Relaxed structures from a DFT study of the 180° domain wall on (21-30) in wurtzite Ga0.870Sc0.130N

They can include metastable forms and reference structures, such as a clean host or a free molecule. Learned potentials proposed many of the starting structures, and made any amorphous part.

The alloy with the wall at one place (Ga94N108Sc14), relaxed in r2SCAN+rVV10:
216
Lattice="10.3967 0 0 0 8.52 0 0.0295 2.9991 28.572" pbc="T T T"
N 2.818 0.261 0.386
Ga 4.793 0.279 0.391
Ga 9.988 0.274 0.443
N 8.01 0.287 0.512
N 5.418 2.059 0.749
Ga 2.178 2.038 0.762
Ga 7.394 2.054 0.811
N 0.204 2.021 0.867
N 2.749 5.732 1.462
Ga 4.777 5.736 1.469
N 7.935 5.735 1.503
Sc 10.045 5.746 1.503
Ga 2.191 7.576 1.772
N 5.391 7.556 1.759
Ga 7.345 7.559 1.802
N 0.263 7.659 1.832
N 2.823 2.671 2.475
Ga 4.766 2.673 2.463
N 8.013 2.701 2.512
Ga 9.967 2.64 2.567
N 5.388 4.485 2.821
Ga 7.35 4.482 2.85
N 0.259 4.399 2.95
Ga 2.187 4.475 2.853
N 2.796 8.159 3.539
Ga 4.754 8.166 3.513
N 8.04 8.238 3.488
Ga 9.981 8.202 3.558
Ga 2.171 1.461 3.873
N 5.408 1.464 3.862
Ga 7.368 1.484 3.892
N 0.223 1.455 3.963
N 8.045 4.973 4.594
Ga 9.987 5.041 4.64
N 2.796 5.113 4.593
Ga 4.754 5.106 4.566
N 5.391 6.911 4.838
Ga 2.13 6.93 4.924
Sc 7.462 6.916 4.944
N 0.141 6.916 4.952
N 2.816 2.077 5.596
Ga 4.775 2.102 5.6
N 8.015 2.047 5.654
Ga 9.967 2.067 5.678
N 0.224 3.87 6.049
Ga 2.176 3.881 5.981
N 5.408 3.908 5.964
Ga 7.369 3.85 6.01
N 2.704 7.545 6.684
Sc 4.787 7.547 6.703
Ga 9.976 7.546 6.745
N 8.01 7.573 6.836
Ga 2.151 0.876 6.982
N 5.448 0.965 7.003
N 0.196 0.852 7.066
Ga 7.385 0.882 7.075
N 2.815 4.496 7.711
Ga 4.775 4.459 7.733
N 8.014 4.476 7.755
Ga 9.967 4.483 7.772
N 5.449 6.214 8.144
N 0.194 6.303 8.119
Ga 2.15 6.284 8.074
Ga 7.387 6.284 8.155
N 2.843 1.536 8.662
Ga 4.787 1.498 8.732
N 7.999 1.487 8.819
Ga 9.946 1.468 8.804
Ga 2.177 3.297 9.111
N 0.216 3.274 9.164
N 5.41 3.288 9.152
Ga 7.364 3.292 9.169
N 2.836 6.801 9.82
Ga 4.784 6.856 9.835
N 8.002 6.903 9.893
Ga 9.95 6.908 9.867
N 5.411 8.691 10.021
Ga 7.372 8.731 10.15
Sc 2.19 8.751 10.12
N 0.105 8.748 10.195
N 2.798 3.85 10.882
Ga 4.763 3.918 10.883
N 8.023 3.902 10.905
Ga 9.974 3.886 10.906
Ga 2.175 5.65 11.236
N 0.213 5.702 11.259
N 5.41 5.724 11.286
Ga 7.361 5.702 11.279
N 2.843 9.43 11.923
Sc 4.904 9.358 11.915
Ga 9.888 9.357 11.932
N 7.901 9.35 11.95
N 5.47 2.77 12.248
N 0.16 2.646 12.303
Ga 2.132 2.662 12.288
Ga 7.393 2.698 12.294
N 2.842 6.185 12.989
N 7.999 6.306 13.023
Ga 9.944 6.306 13.004
Ga 4.786 6.277 13.06
N 0.125 8.142 13.311
Sc 2.204 8.129 13.365
Ga 7.359 8.11 13.395
N 5.405 8.073 13.478
N 2.721 3.229 14.056
Sc 4.792 3.273 14.124
N 7.991 3.264 14.082
Ga 9.953 3.262 14.075
Ga 2.144 5.016 14.358
N 0.16 5.072 14.357
Ga 7.41 5.096 14.414
N 5.44 5.166 14.475
Ga 9.979 8.791 15.041
N 8.013 8.77 15.081
Ga 4.814 8.733 15.196
N 2.83 8.832 15.167
Ga 7.401 2.018 15.473
N 0.182 2.057 15.472
Ga 2.168 2.057 15.483
N 5.436 1.964 15.571
N 2.233 5.547 16.219
Ga 0.257 5.67 16.215
Ga 5.522 5.723 16.321
N 7.506 5.709 16.278
N 10.12 7.49 16.473
Ga 8.093 7.511 16.56
Sc 2.826 7.458 16.67
N 4.914 7.485 16.682
Ga 0.27 2.704 17.335
N 7.484 2.693 17.296
N 2.254 2.638 17.36
Ga 5.506 2.656 17.379
Ga 2.895 4.431 17.642
Ga 8.116 4.467 17.628
N 10.059 4.503 17.637
N 4.847 4.463 17.654
N 7.49 8.237 18.25
Sc 0.218 8.17 18.354
Ga 5.524 8.177 18.36
N 2.284 8.165 18.526
Ga 8.085 10.037 18.688
N 10.017 10.106 18.749
Ga 2.904 9.976 18.756
N 4.864 9.969 18.751
N 7.416 4.946 19.37
Ga 5.482 5.037 19.415
Ga 0.318 5.076 19.401
N 2.293 5.1 19.411
N 9.996 6.824 19.755
Ga 2.974 6.911 19.823
N 4.978 6.912 19.791
Sc 7.944 6.891 19.774
Ga 0.305 10.634 20.49
N 2.265 10.593 20.503
Ga 5.498 10.574 20.496
N 7.445 10.557 20.454
Ga 8.106 3.842 20.793
Ga 2.893 3.886 20.835
N 4.846 3.868 20.834
N 10.068 3.909 20.827
Sc 0.284 7.523 21.549
N 2.372 7.517 21.566
Ga 5.498 7.542 21.593
N 7.458 7.584 21.669
Ga 2.919 9.363 21.884
N 4.866 9.364 21.886
Ga 8.083 9.415 21.884
N 10.033 9.465 21.883
N 7.46 4.487 22.513
Ga 0.296 4.468 22.594
N 2.257 4.488 22.585
Ga 5.506 4.478 22.569
N 4.872 6.285 22.946
N 10.032 6.238 23.008
Ga 2.926 6.29 22.959
Ga 8.085 6.269 22.96
Ga 0.325 9.979 23.626
N 2.287 9.964 23.636
Ga 5.482 9.99 23.628
N 7.419 10.066 23.577
Ga 8.101 3.313 23.93
N 10.066 3.248 23.977
Ga 2.9 3.27 23.971
N 4.845 3.281 23.968
N 7.411 6.813 24.678
Ga 0.329 6.895 24.689
N 2.292 6.901 24.705
Ga 5.481 6.888 24.693
Ga 2.911 8.732 25.027
N 4.883 8.735 25.029
Sc 8.068 8.72 25.014
N 10.155 8.74 25.012
N 7.419 3.92 25.637
Ga 0.316 3.86 25.71
N 2.279 3.871 25.73
Ga 5.487 3.885 25.706
N 10.029 5.638 25.978
Ga 2.917 5.683 26.11
N 4.865 5.69 26.11
Ga 8.088 5.669 26.059
N 2.299 9.344 26.794
Ga 5.465 9.323 26.819
Ga 0.343 9.395 26.766
N 7.387 9.257 26.876
Ga 2.901 11.162 27.1
N 4.916 11.167 27.103
Sc 8.017 11.179 27.147
N 10.135 11.199 27.129
Sc 0.204 6.298 27.826
N 2.307 6.296 27.837
Ga 5.512 6.322 27.831
N 7.541 6.279 27.851
N 10.044 8.224 28.105
Ga 2.885 8.092 28.173
N 4.861 8.099 28.191
Ga 8.066 8.105 28.224
